Relaxed structures: Pm-3m BaSnO3(100) on F-43m ZnTe(110)

3 cells of BaSnO3(100) on 2 of ZnTe(110), with [010] along [1-10]; the film is strained by +4.4% and −1.6% in the plane and −0.5% along its normal. The learned potential PET-MAD placed the film on the substrate, for up to three pairs of terminations. DFT then relaxed up to 6 Å on each side of the interface, with the rest of the substrate held and the rest of the film rigid, and the same atoms of each slab alone.

The interface (15 Ba, 45 O, 15 Sn, 18 Te and 18 Zn atoms), relaxed in r2SCAN+rVV10:
111
Lattice="4.303 0 0 0 12.1707 0 0 0 51.2" pbc="T T F"
Te 2.148 4.4 6.601
Te 2.148 10.485 6.601
Zn 4.298 5.62 7.329
Zn 4.298 11.705 7.329
Zn 2.15 3.059 8.862
Zn 2.15 9.144 8.862
Te 4.3 1.528 8.966
Te 4.3 7.613 8.966
Te 2.152 4.547 11.07
Zn 0.001 6.075 11.113
Te 2.152 10.633 11.07
Zn 0.001 12.16 11.113
Te 0 1.521 13.236
Zn 2.151 3.043 13.236
Te 0 7.607 13.236
Zn 2.151 9.128 13.236
Zn 0 0 15.388
Te 2.151 4.564 15.388
Zn 0 6.085 15.388
Te 2.151 10.649 15.388
Te 0 1.521 17.539
Zn 2.151 3.043 17.539
Te 0 7.607 17.539
Zn 2.151 9.128 17.539
Te 2.147 4.595 19.6
Zn 4.298 6.086 19.687
Te 2.147 10.676 19.666
Zn 4.298 0.046 19.809
Zn 2.14 2.975 21.611
Te 4.298 7.576 21.845
Zn 2.147 9.051 21.792
Te 4.292 1.592 22.1
Te 2.137 11.089 23.302
Te 2.139 4.624 23.68
Zn 4.29 6.111 24.042
Zn 4.29 1.09 24.963
O 2.139 1.161 25.63
O 4.29 6.958 25.849
Sn 2.138 11.155 26.043
O 4.289 2.83 26.098
Sn 2.138 3.162 26.141
O 4.289 11.574 26.138
Sn 2.138 7.108 26.223
O 2.138 9.128 26.36
O 2.138 5.114 26.725
O 2.138 11.306 28.138
O 2.138 2.865 28.198
Ba 4.289 9.218 28.18
Ba 4.289 1.05 28.291
Ba 4.289 5.093 28.281
O 2.137 7.249 28.251
O 2.138 5.103 30.234
Sn 2.138 11.198 30.237
O 4.289 11.181 30.224
O 2.138 1.044 30.322
Sn 2.138 3.072 30.253
O 4.289 3.095 30.264
O 4.289 7.147 30.254
Sn 2.138 7.153 30.265
O 2.138 9.19 30.262
Ba 4.289 1.056 32.299
O 2.138 3.084 32.299
Ba 4.289 5.112 32.299
O 2.138 7.141 32.299
Ba 4.289 9.169 32.299
O 2.138 11.198 32.299
O 2.138 1.056 34.35
Sn 2.138 3.084 34.35
O 4.289 3.084 34.35
O 2.138 5.112 34.35
Sn 2.138 7.141 34.35
O 4.289 7.141 34.35
O 2.138 9.169 34.35
Sn 2.138 11.198 34.35
O 4.289 11.198 34.35
Ba 4.289 1.056 36.4
O 2.138 3.084 36.4
Ba 4.289 5.112 36.4
O 2.138 7.141 36.4
Ba 4.289 9.169 36.4
O 2.138 11.198 36.4
O 2.138 1.056 38.451
Sn 2.138 3.084 38.451
O 4.289 3.084 38.451
O 2.138 5.112 38.451
Sn 2.138 7.141 38.451
O 4.289 7.141 38.451
O 2.138 9.169 38.451
Sn 2.138 11.198 38.451
O 4.289 11.198 38.451
Ba 4.287 1.053 40.466
O 2.136 3.085 40.498
Ba 4.287 5.11 40.466
O 2.136 7.142 40.498
Ba 4.287 9.167 40.466
O 2.136 11.199 40.498
O 2.138 1.053 42.514
O 4.288 3.083 42.545
O 2.138 5.11 42.514
O 4.288 7.14 42.545
O 2.138 9.167 42.514
O 4.288 11.197 42.545
Sn 2.137 3.083 42.557
Sn 2.137 7.14 42.557
Sn 2.137 11.197 42.557
Ba 4.291 1.054 44.438
Ba 4.291 5.111 44.438
Ba 4.291 9.168 44.438
O 2.133 3.082 44.582
O 2.133 7.139 44.582
O 2.133 11.196 44.582

The strained slab of Pm-3m BaSnO3(100) alone (15 Ba, 45 O and 15 Sn atoms), relaxed in r2SCAN+rVV10:
75
Lattice="4.303 0 0 0 12.1707 0 0 0 32" pbc="T T F"
O 2.136 1.05 6.782
O 2.136 5.108 6.784
O 2.136 9.165 6.782
Sn 2.134 3.079 6.863
O 4.287 3.079 6.917
Sn 2.134 7.136 6.863
O 4.287 7.136 6.917
Sn 2.134 11.193 6.863
O 4.287 11.193 6.918
Ba 4.285 1.05 8.825
Ba 4.285 5.107 8.825
Ba 4.285 9.164 8.825
O 2.135 3.078 8.869
O 2.135 7.138 8.869
O 2.135 11.193 8.869
O 2.136 1.051 10.904
Sn 2.135 3.079 10.919
O 4.287 3.079 10.918
O 2.136 5.108 10.903
Sn 2.135 7.136 10.919
O 4.287 7.136 10.918
O 2.136 9.165 10.904
Sn 2.135 11.193 10.919
O 4.287 11.193 10.918
Ba 4.286 1.051 12.958
O 2.135 3.08 12.958
Ba 4.286 5.108 12.958
O 2.135 7.137 12.958
Ba 4.286 9.165 12.958
O 2.135 11.193 12.958
O 2.135 1.051 15.008
Sn 2.135 3.08 15.008
O 4.286 3.08 15.008
O 2.135 5.108 15.008
Sn 2.135 7.137 15.008
O 4.286 7.137 15.008
O 2.135 9.165 15.008
Sn 2.135 11.193 15.008
O 4.286 11.193 15.008
Ba 4.286 1.051 17.059
O 2.135 3.08 17.059
Ba 4.286 5.108 17.059
O 2.135 7.137 17.059
Ba 4.286 9.165 17.059
O 2.135 11.193 17.059
O 2.135 1.051 19.109
Sn 2.135 3.08 19.109
O 4.286 3.08 19.109
O 2.135 5.108 19.109
Sn 2.135 7.137 19.109
O 4.286 7.137 19.109
O 2.135 9.165 19.109
Sn 2.135 11.193 19.109
O 4.286 11.193 19.109
Ba 4.284 1.049 21.124
Ba 4.284 5.106 21.124
Ba 4.284 9.162 21.124
O 2.133 3.081 21.157
O 2.133 7.138 21.157
O 2.133 11.195 21.157
O 2.135 1.049 23.172
Sn 2.134 3.078 23.215
O 4.285 3.079 23.203
O 2.135 5.106 23.172
Sn 2.134 7.135 23.215
O 4.285 7.136 23.203
O 2.135 9.163 23.172
Sn 2.134 11.192 23.215
O 4.285 11.193 23.203
Ba 4.288 1.05 25.096
Ba 4.288 5.107 25.096
Ba 4.288 9.164 25.096
O 2.13 3.078 25.241
O 2.13 7.135 25.241
O 2.13 11.192 25.241

The interface (15 Ba, 45 O, 15 Sn, 18 Te and 18 Zn atoms), relaxed in r2SCAN+rVV10:
111
Lattice="4.303 0 0 0 12.1707 0 0 0 53.76" pbc="T T F"
Te 2.148 4.4 7.354
Te 2.148 10.485 7.354
Zn 4.298 5.62 8.082
Zn 4.298 11.705 8.082
Zn 2.15 3.059 9.615
Zn 2.15 9.144 9.615
Te 4.3 1.528 9.72
Te 4.3 7.613 9.72
Te 2.152 4.547 11.823
Te 2.152 10.633 11.823
Zn 0.001 6.075 11.867
Zn 0.001 12.16 11.867
Te 0 1.521 13.989
Zn 2.151 3.043 13.989
Te 0 7.607 13.989
Zn 2.151 9.128 13.989
Zn 0 0 16.141
Te 2.151 4.564 16.141
Zn 0 6.085 16.141
Te 2.151 10.649 16.141
Te 0 1.521 18.292
Zn 2.151 3.043 18.292
Te 0 7.607 18.292
Zn 2.151 9.128 18.292
Te 2.155 4.594 20.417
Te 2.156 10.65 20.444
Zn 0.005 12.153 20.406
Zn 0.004 6.157 20.519
Zn 2.159 8.913 22.44
Zn 2.159 3.074 22.532
Te 0.008 1.561 22.584
Te 0.007 7.494 22.733
Zn 0.007 11.688 24.142
Te 2.165 4.651 24.72
Te 2.159 10.424 24.735
Zn 0.014 4.959 26.007
O 0.016 5.343 27.827
O 0.016 1.202 27.979
Ba 2.168 7.463 27.956
O 0.015 9.323 27.984
Ba 2.168 3.076 28.062
Ba 2.173 11.345 28.076
O 0.017 3.268 29.918
Sn 0.017 5.277 29.928
O 2.168 5.265 29.873
Sn 0.017 1.204 29.987
O 2.168 1.217 30.028
O 0.017 7.273 29.95
Sn 0.017 9.322 29.982
O 2.168 9.311 30.005
O 0.017 11.352 30.079
O 0.017 1.268 32.026
Ba 2.168 3.252 32.042
O 0.017 5.261 32.001
Ba 2.169 7.291 32.028
O 0.017 9.284 32.026
Ba 2.168 11.35 32.047
Sn 0.017 1.213 34.062
O 2.169 1.213 34.062
O 0.017 3.241 34.062
Sn 0.017 5.27 34.062
O 2.169 5.27 34.062
O 0.017 7.298 34.062
Sn 0.017 9.327 34.062
O 2.169 9.327 34.062
O 0.017 11.355 34.062
O 0.017 1.213 36.113
Ba 2.169 3.241 36.113
O 0.017 5.27 36.113
Ba 2.169 7.298 36.113
O 0.017 9.327 36.113
Ba 2.169 11.355 36.113
Sn 0.017 1.213 38.163
O 2.169 1.213 38.163
O 0.017 3.241 38.163
Sn 0.017 5.27 38.163
O 2.169 5.27 38.163
O 0.017 7.298 38.163
Sn 0.017 9.327 38.163
O 2.169 9.327 38.163
O 0.017 11.355 38.163
O 0.017 1.213 40.214
Ba 2.169 3.241 40.214
O 0.017 5.27 40.214
Ba 2.169 7.298 40.214
O 0.017 9.327 40.214
Ba 2.169 11.355 40.214
Sn 0.017 1.212 42.254
O 2.17 1.213 42.251
O 0.023 3.24 42.266
Sn 0.017 5.269 42.254
O 2.17 5.27 42.251
O 0.023 7.297 42.266
Sn 0.017 9.325 42.254
O 2.17 9.327 42.251
O 0.023 11.354 42.266
O 0.018 1.213 44.301
O 0.018 5.27 44.301
O 0.018 9.327 44.301
Ba 2.166 3.238 44.355
Ba 2.166 7.295 44.355
Ba 2.166 11.352 44.355
Sn 0.013 1.213 46.313
O 2.167 1.211 46.251
Sn 0.013 5.27 46.313
O 2.167 5.268 46.251
Sn 0.013 9.327 46.313
O 2.167 9.324 46.251
O 0.023 3.241 46.409
O 0.023 7.298 46.409
O 0.023 11.355 46.409

The strained slab of Pm-3m BaSnO3(100) alone (15 Ba, 45 O and 15 Sn atoms), relaxed in r2SCAN+rVV10:
75
Lattice="4.303 0 0 0 12.1707 0 0 0 32" pbc="T T F"
O 0.021 1.228 6.764
O 0.02 5.284 6.764
O 0.021 9.34 6.764
Ba 2.17 3.253 6.916
Ba 2.171 7.31 6.916
Ba 2.169 11.367 6.916
Sn 0.02 1.226 8.785
O 2.172 1.226 8.804
O 0.021 3.255 8.834
Sn 0.02 5.283 8.785
O 2.172 5.283 8.804
O 0.021 7.312 8.835
Sn 0.02 9.34 8.785
O 2.172 9.34 8.804
O 0.021 11.369 8.833
O 0.02 1.227 10.849
O 0.02 5.284 10.849
O 0.021 9.341 10.849
Ba 2.171 3.255 10.874
Ba 2.171 7.312 10.874
Ba 2.171 11.369 10.874
Sn 0.02 1.227 12.893
O 2.172 1.227 12.893
O 0.02 3.255 12.893
Sn 0.02 5.284 12.893
O 2.172 5.284 12.893
O 0.02 7.312 12.893
Sn 0.02 9.341 12.893
O 2.172 9.341 12.893
O 0.02 11.369 12.893
O 0.02 1.227 14.943
Ba 2.172 3.255 14.943
O 0.02 5.284 14.943
Ba 2.172 7.312 14.943
O 0.02 9.341 14.943
Ba 2.172 11.369 14.943
Sn 0.02 1.227 16.994
O 2.172 1.227 16.994
O 0.02 3.255 16.994
Sn 0.02 5.284 16.994
O 2.172 5.284 16.994
O 0.02 7.312 16.994
Sn 0.02 9.341 16.994
O 2.172 9.341 16.994
O 0.02 11.369 16.994
O 0.02 1.227 19.044
Ba 2.172 3.255 19.044
O 0.02 5.284 19.044
Ba 2.172 7.312 19.044
O 0.02 9.341 19.044
Ba 2.172 11.369 19.044
Sn 0.02 1.226 21.085
O 2.173 1.227 21.081
O 0.026 3.254 21.096
Sn 0.02 5.283 21.085
O 2.173 5.284 21.081
O 0.026 7.311 21.096
Sn 0.02 9.34 21.085
O 2.173 9.341 21.081
O 0.026 11.368 21.096
O 0.021 1.227 23.132
O 0.021 5.284 23.132
O 0.021 9.341 23.132
Ba 2.169 3.252 23.186
Ba 2.169 7.309 23.186
Ba 2.169 11.366 23.186
Sn 0.017 1.228 25.143
O 2.171 1.225 25.081
Sn 0.017 5.284 25.143
O 2.171 5.282 25.081
Sn 0.017 9.341 25.143
O 2.171 9.339 25.081
O 0.026 3.255 25.239
O 0.026 7.312 25.239
O 0.026 11.369 25.239
